Relaxed crystal structures

Li2EuSiSe4 (I-42m), relaxed in r2SCAN:
{"group": "I-42m", "cell": {"a": 6.839, "c": 7.951}, "sites": [["Li", "4d", 0, 0.5, 0.25], ["Eu", "2a", 0, 0, 0], ["Si", "2b", 0, 0, 0.5], ["Se", "8i", 0.1938, 0.1938, 0.3377]]}

EuSiF6 (P-31c), relaxed in r2SCAN:
{"group": "P-31c", "cell": {"a": 5.237, "c": 9.789}, "sites": [["Eu", "2b", 0, 0, 0], ["Si", "2d", "2/3", "1/3", 0.25], ["F", "12i", 0.4037, 0.0694, 0.1496]]}
